Relaxed structures: P-6m2 GaSe(0001) on Pbam Ca2SnO4(010)

3 cells of GaSe(0001) on 2 of Ca2SnO4(010), with [1-100] along [001]; the film is strained by +1.9% and +0.4% in the plane and −0.7% along its normal. The learned potential PET-MAD placed the film on the substrate, for up to three pairs of terminations. DFT then relaxed up to 6 Å on each side of the interface, with the rest of the substrate held and the rest of the film rigid, and the same atoms of each slab alone.

The interface (16 Ca, 24 Ga, 32 O, 24 Se and 8 Sn atoms), relaxed in r2SCAN+rVV10:
104
Lattice="-6.5358 0 0 -3.2679 -5.7479 0 0 0 64" pbc="T T F"
O -6.536 -4.664 7.298
O -3.268 -4.664 7.298
Sn -4.903 -0.036 7.909
Sn -1.635 -0.036 7.909
O -6.536 -1.327 8.277
O -3.268 -1.327 8.277
Ca -6.536 -3.281 9.479
Ca -3.268 -3.281 9.479
O -8.171 -4.953 9.734
O -4.904 -4.953 9.734
O -4.904 -2.093 10.745
O -1.636 -2.093 10.745
Ca -6.537 -0.406 10.931
Ca -3.269 -0.406 10.931
O -6.536 -4.179 12.177
O -3.268 -4.179 12.177
Sn -4.902 -2.874 12.619
Sn -1.634 -2.874 12.619
O -6.536 -1.569 13.094
O -3.268 -1.569 13.094
Ca -6.536 -5.345 14.378
Ca -3.268 -5.345 14.378
O -8.17 -3.66 14.489
O -4.902 -3.66 14.489
O -4.902 -0.786 15.589
O -1.634 -0.786 15.589
Ca -6.536 -2.471 15.7
Ca -3.268 -2.471 15.7
O -6.536 -4.443 16.984
O -3.268 -4.443 16.984
Sn -4.902 0 17.459
Sn -1.634 0 17.459
O -6.536 -1.305 17.934
O -3.268 -1.305 17.934
Ca -6.536 -3.277 19.218
Ca -3.268 -3.277 19.218
O -8.17 -4.962 19.33
O -4.902 -4.962 19.33
O -4.902 -2.089 20.412
O -1.634 -2.089 20.412
Ca -6.536 -0.402 20.535
Ca -3.268 -0.402 20.538
O -6.536 -4.167 21.823
O -3.268 -4.165 21.82
Sn -4.902 -2.863 22.284
Sn -1.634 -2.863 22.283
O -6.536 -1.558 22.732
O -3.268 -1.556 22.733
Ca -3.268 -5.297 24.049
Ca -6.536 -5.291 24.062
O -8.171 -3.589 24.191
O -4.901 -3.589 24.191
Ca -6.537 -2.195 25.17
Ca -3.268 -2.189 25.151
O -4.906 -0.697 25.188
O -1.63 -0.697 25.191
Se -3.256 -5.388 27.969
Se -6.545 -3.479 28.096
Se -3.265 -1.582 28.145
Ga -5.385 -5.394 29.179
Ga -2.216 -3.531 29.235
Ga -5.48 -1.525 29.204
Ga -5.458 -5.391 31.626
Ga -5.469 -1.554 31.641
Ga -2.188 -3.486 31.655
Se -3.272 -5.393 32.776
Se -6.54 -3.477 32.776
Se -3.272 -1.561 32.776
Se -5.455 -5.391 36.026
Se -2.187 -3.475 36.026
Se -5.455 -1.559 36.026
Ga -7.643 -5.391 37.165
Ga -4.375 -3.475 37.165
Ga -1.107 -1.559 37.165
Ga -7.644 -5.393 39.597
Ga -4.376 -3.477 39.597
Ga -1.108 -1.56 39.597
Se -5.456 -5.392 40.735
Se -2.188 -3.476 40.735
Se -5.456 -1.56 40.735
Se -3.271 -5.392 43.988
Se -6.539 -3.476 43.988
Se -3.271 -1.56 43.988
Ga -5.459 -5.393 45.128
Ga -2.191 -3.477 45.128
Ga -5.459 -1.561 45.128
Ga -5.46 -5.394 47.561
Ga -2.192 -3.478 47.561
Ga -5.46 -1.562 47.561
Se -3.272 -5.393 48.7
Se -6.54 -3.477 48.7
Se -3.272 -1.561 48.7
Se -5.455 -5.391 51.95
Se -2.187 -3.475 51.95
Se -5.455 -1.559 51.95
Ga -7.642 -5.391 53.092
Ga -4.374 -3.475 53.092
Ga -1.106 -1.559 53.092
Ga -7.649 -5.391 55.533
Ga -4.381 -3.475 55.533
Ga -1.113 -1.559 55.533
Se -5.46 -5.39 56.675
Se -2.192 -3.474 56.675
Se -5.46 -1.558 56.675

The strained slab of P-6m2 GaSe(0001) alone (24 Ga and 24 Se atoms), relaxed in r2SCAN+rVV10:
48
Lattice="-6.5358 0 0 -3.2679 -5.7479 0 0 0 43.2" pbc="T T F"
Se -3.273 -5.387 7.29
Se -6.541 -3.472 7.288
Se -3.273 -1.555 7.289
Ga -5.462 -5.389 8.43
Ga -2.194 -3.472 8.43
Ga -5.462 -1.557 8.431
Ga -5.457 -5.389 10.871
Ga -2.189 -3.472 10.871
Ga -5.457 -1.556 10.872
Se -3.269 -5.387 12.013
Se -6.537 -3.471 12.013
Se -3.269 -1.555 12.013
Se -5.451 -5.384 15.264
Se -2.183 -3.468 15.264
Se -5.451 -1.552 15.264
Ga -7.639 -5.385 16.402
Ga -4.371 -3.469 16.402
Ga -1.103 -1.553 16.402
Ga -7.64 -5.386 18.834
Ga -4.372 -3.47 18.834
Ga -1.104 -1.554 18.834
Se -5.452 -5.385 19.972
Se -2.185 -3.469 19.972
Se -5.452 -1.553 19.972
Se -3.267 -5.386 23.225
Se -6.535 -3.47 23.225
Se -3.267 -1.554 23.225
Ga -5.456 -5.386 24.365
Ga -2.188 -3.47 24.365
Ga -5.456 -1.554 24.365
Ga -5.457 -5.388 26.798
Ga -2.189 -3.472 26.798
Ga -5.457 -1.556 26.798
Se -3.269 -5.387 27.937
Se -6.537 -3.471 27.937
Se -3.269 -1.555 27.937
Se -5.451 -5.384 31.188
Se -2.183 -3.468 31.188
Se -5.451 -1.552 31.188
Ga -7.639 -5.385 32.329
Ga -4.371 -3.469 32.329
Ga -1.103 -1.553 32.329
Ga -7.645 -5.385 34.77
Ga -4.377 -3.469 34.77
Ga -1.11 -1.553 34.77
Se -5.457 -5.384 35.912
Se -2.189 -3.468 35.912
Se -5.457 -1.552 35.912

The interface (16 Ca, 24 Ga, 32 O, 24 Se and 8 Sn atoms), relaxed in r2SCAN+rVV10:
104
Lattice="-6.5358 0 0 -3.2679 -5.7479 0 0 0 64" pbc="T T F"
O -6.536 -4.664 7.296
O -3.268 -4.664 7.296
Sn -4.903 -0.036 7.907
Sn -1.635 -0.036 7.907
O -6.536 -1.327 8.275
O -3.268 -1.327 8.275
Ca -6.536 -3.281 9.477
Ca -3.268 -3.281 9.477
O -8.171 -4.953 9.732
O -4.904 -4.953 9.732
O -4.904 -2.093 10.743
O -1.636 -2.093 10.743
Ca -6.537 -0.406 10.929
Ca -3.269 -0.406 10.929
O -6.536 -4.179 12.175
O -3.268 -4.179 12.175
Sn -4.902 -2.874 12.617
Sn -1.634 -2.874 12.617
O -6.536 -1.569 13.092
O -3.268 -1.569 13.092
Ca -6.536 -5.345 14.376
Ca -3.268 -5.345 14.376
O -8.17 -3.66 14.488
O -4.902 -3.66 14.488
O -4.902 -0.786 15.587
O -1.634 -0.786 15.587
Ca -6.536 -2.471 15.698
Ca -3.268 -2.471 15.698
O -6.536 -4.443 16.982
O -3.268 -4.443 16.982
Sn -4.902 0 17.457
Sn -1.634 0 17.457
O -6.536 -1.305 17.932
O -3.268 -1.305 17.932
Ca -6.536 -3.277 19.216
Ca -3.268 -3.277 19.216
O -8.17 -4.962 19.328
O -4.902 -4.962 19.328
O -4.902 -2.089 20.41
O -1.634 -2.089 20.41
Ca -6.536 -0.402 20.534
Ca -3.268 -0.402 20.536
O -6.536 -4.166 21.821
O -3.268 -4.165 21.818
Sn -4.903 -2.863 22.282
Sn -1.634 -2.863 22.282
O -6.537 -1.558 22.73
O -3.268 -1.556 22.731
Ca -3.268 -5.296 24.048
Ca -6.537 -5.291 24.059
O -8.171 -3.588 24.189
O -4.902 -3.588 24.189
Ca -6.537 -2.194 25.167
Ca -3.269 -2.189 25.151
O -4.906 -0.696 25.186
O -1.631 -0.696 25.189
Se -3.264 -5.336 27.969
Se -6.553 -3.429 28.1
Se -3.273 -1.53 28.14
Ga -5.393 -5.345 29.18
Ga -2.227 -3.477 29.236
Ga -5.485 -1.474 29.203
Ga -5.464 -5.339 31.627
Ga -5.476 -1.502 31.64
Ga -2.195 -3.434 31.655
Se -3.279 -5.341 32.775
Se -6.548 -3.425 32.775
Se -3.279 -1.51 32.775
Se -7.63 -5.342 36.028
Se -4.362 -3.426 36.028
Se -1.094 -1.51 36.028
Ga -3.283 -5.343 37.168
Ga -6.551 -3.427 37.168
Ga -3.283 -1.511 37.168
Ga -3.284 -5.344 39.601
Ga -6.552 -3.428 39.601
Ga -3.284 -1.512 39.601
Se -7.632 -5.343 40.74
Se -4.364 -3.427 40.74
Se -1.096 -1.511 40.74
Se -3.278 -5.34 43.99
Se -6.546 -3.424 43.99
Se -3.278 -1.508 43.99
Ga -5.466 -5.341 45.129
Ga -2.198 -3.425 45.129
Ga -5.466 -1.509 45.129
Ga -5.467 -5.342 47.561
Ga -2.199 -3.426 47.561
Ga -5.467 -1.51 47.561
Se -3.279 -5.341 48.699
Se -6.548 -3.425 48.699
Se -3.279 -1.51 48.699
Se -7.63 -5.342 51.952
Se -4.362 -3.426 51.952
Se -1.094 -1.51 51.952
Ga -3.282 -5.343 53.093
Ga -6.55 -3.427 53.093
Ga -3.282 -1.511 53.093
Ga -3.288 -5.343 55.535
Ga -6.556 -3.427 55.535
Ga -3.288 -1.511 55.535
Se -7.636 -5.342 56.678
Se -4.368 -3.426 56.678
Se -1.1 -1.51 56.678

The strained slab of P-6m2 GaSe(0001) alone (24 Ga and 24 Se atoms), relaxed in r2SCAN+rVV10:
48
Lattice="-6.5358 0 0 -3.2679 -5.7479 0 0 0 43.2" pbc="T T F"
Se -3.284 -5.332 7.287
Se -6.552 -3.417 7.287
Se -3.284 -1.5 7.287
Ga -5.473 -5.333 8.428
Ga -2.205 -3.417 8.428
Ga -5.473 -1.501 8.428
Ga -5.467 -5.333 10.869
Ga -2.199 -3.418 10.869
Ga -5.467 -1.502 10.869
Se -3.279 -5.332 12.01
Se -6.547 -3.416 12.01
Se -3.279 -1.5 12.01
Se -7.63 -5.333 15.263
Se -4.362 -3.417 15.263
Se -1.094 -1.501 15.263
Ga -3.282 -5.333 16.403
Ga -6.55 -3.417 16.403
Ga -3.282 -1.502 16.403
Ga -3.283 -5.335 18.836
Ga -6.551 -3.419 18.836
Ga -3.283 -1.503 18.836
Se -7.631 -5.334 19.975
Se -4.363 -3.418 19.975
Se -1.095 -1.502 19.975
Se -3.278 -5.331 23.226
Se -6.546 -3.415 23.226
Se -3.278 -1.499 23.226
Ga -5.466 -5.332 24.364
Ga -2.198 -3.416 24.364
Ga -5.466 -1.5 24.364
Ga -5.467 -5.333 26.796
Ga -2.199 -3.417 26.796
Ga -5.467 -1.501 26.796
Se -3.279 -5.332 27.934
Se -6.547 -3.416 27.934
Se -3.279 -1.5 27.934
Se -7.63 -5.333 31.187
Se -4.362 -3.417 31.187
Se -1.094 -1.501 31.187
Ga -3.282 -5.334 32.329
Ga -6.55 -3.418 32.329
Ga -3.282 -1.502 32.329
Ga -3.288 -5.334 34.77
Ga -6.556 -3.418 34.77
Ga -3.288 -1.502 34.77
Se -7.635 -5.333 35.913
Se -4.367 -3.417 35.913
Se -1.099 -1.501 35.913

The interface (16 Ca, 24 Ga, 32 O, 24 Se and 8 Sn atoms), relaxed in r2SCAN+rVV10:
104
Lattice="-6.5358 0 0 -3.2679 -5.7479 0 0 0 64" pbc="T T F"
O -4.905 -1.869 7.308
O -1.637 -1.869 7.308
Ca -6.538 -0.511 7.545
Ca -3.27 -0.511 7.545
O -6.536 -4.233 8.613
O -3.268 -4.233 8.613
Sn -8.17 -2.897 9.043
Sn -4.902 -2.897 9.043
O -6.537 -1.609 9.624
O -3.268 -1.609 9.624
Ca -6.535 -5.338 10.865
Ca -3.267 -5.338 10.865
O -8.17 -3.673 10.925
O -4.902 -3.673 10.925
O -4.903 -0.788 12.042
O -1.635 -0.788 12.042
Ca -6.536 -2.471 12.139
Ca -3.268 -2.471 12.139
O -6.536 -4.443 13.422
O -3.268 -4.443 13.422
Sn -4.902 0 13.897
Sn -1.634 0 13.897
O -6.536 -1.305 14.373
O -3.268 -1.305 14.373
Ca -6.536 -3.277 15.656
Ca -3.268 -3.277 15.656
O -8.17 -4.962 15.768
O -4.902 -4.962 15.768
O -4.902 -2.088 16.867
O -1.634 -2.088 16.867
Ca -6.536 -0.403 16.979
Ca -3.268 -0.403 16.979
O -6.536 -4.179 18.262
O -3.268 -4.179 18.262
Sn -4.902 -2.874 18.738
Sn -1.634 -2.874 18.738
O -6.536 -1.569 19.213
O -3.268 -1.569 19.213
Ca -6.536 -5.339 20.521
Ca -3.268 -5.339 20.521
O -8.17 -3.657 20.597
O -4.902 -3.658 20.597
O -4.9 -0.79 21.728
O -1.636 -0.79 21.728
Ca -6.536 -2.458 21.77
Ca -3.268 -2.459 21.77
O -6.537 -4.471 23.027
O -3.268 -4.473 23.031
Sn -4.9 -0.013 23.611
Sn -1.637 -0.013 23.61
O -6.536 -1.339 24.029
O -3.269 -1.343 24.041
Ca -3.269 -3.369 25.1
Ca -6.537 -3.349 25.105
O -4.911 -4.74 25.35
O -8.163 -4.74 25.351
Se -3.269 -0.102 27.965
Se -3.284 -3.899 28.141
Se -6.561 -2.014 28.071
Ga -5.504 -3.961 29.195
Ga -2.227 -1.953 29.224
Ga -5.403 -0.096 29.16
Ga -5.482 -3.929 31.628
Ga -2.2 -1.999 31.643
Ga -5.472 -0.095 31.61
Se -3.286 -3.924 32.762
Se -6.554 -2.008 32.762
Se -3.286 -0.092 32.762
Se -5.468 -3.921 36.012
Se -2.2 -2.005 36.012
Se -5.468 -0.089 36.012
Ga -7.656 -3.921 37.151
Ga -4.388 -2.005 37.151
Ga -1.12 -0.089 37.151
Ga -7.657 -3.923 39.583
Ga -4.389 -2.007 39.583
Ga -1.121 -0.091 39.583
Se -5.47 -3.922 40.721
Se -2.202 -2.006 40.721
Se -5.47 -0.09 40.721
Se -3.284 -3.923 43.974
Se -6.552 -2.007 43.974
Se -3.284 -0.091 43.974
Ga -5.473 -3.923 45.114
Ga -2.205 -2.007 45.114
Ga -5.473 -0.091 45.114
Ga -5.474 -3.924 47.547
Ga -2.206 -2.008 47.547
Ga -5.474 -0.092 47.547
Se -3.286 -3.924 48.686
Se -6.554 -2.008 48.686
Se -3.286 -0.092 48.686
Se -5.468 -3.921 51.936
Se -2.2 -2.005 51.936
Se -5.468 -0.089 51.936
Ga -7.656 -3.922 53.078
Ga -4.388 -2.006 53.078
Ga -1.12 -0.09 53.078
Ga -7.662 -3.922 55.519
Ga -4.395 -2.006 55.519
Ga -1.127 -0.09 55.519
Se -5.474 -3.921 56.661
Se -2.206 -2.005 56.661
Se -5.474 -0.089 56.661
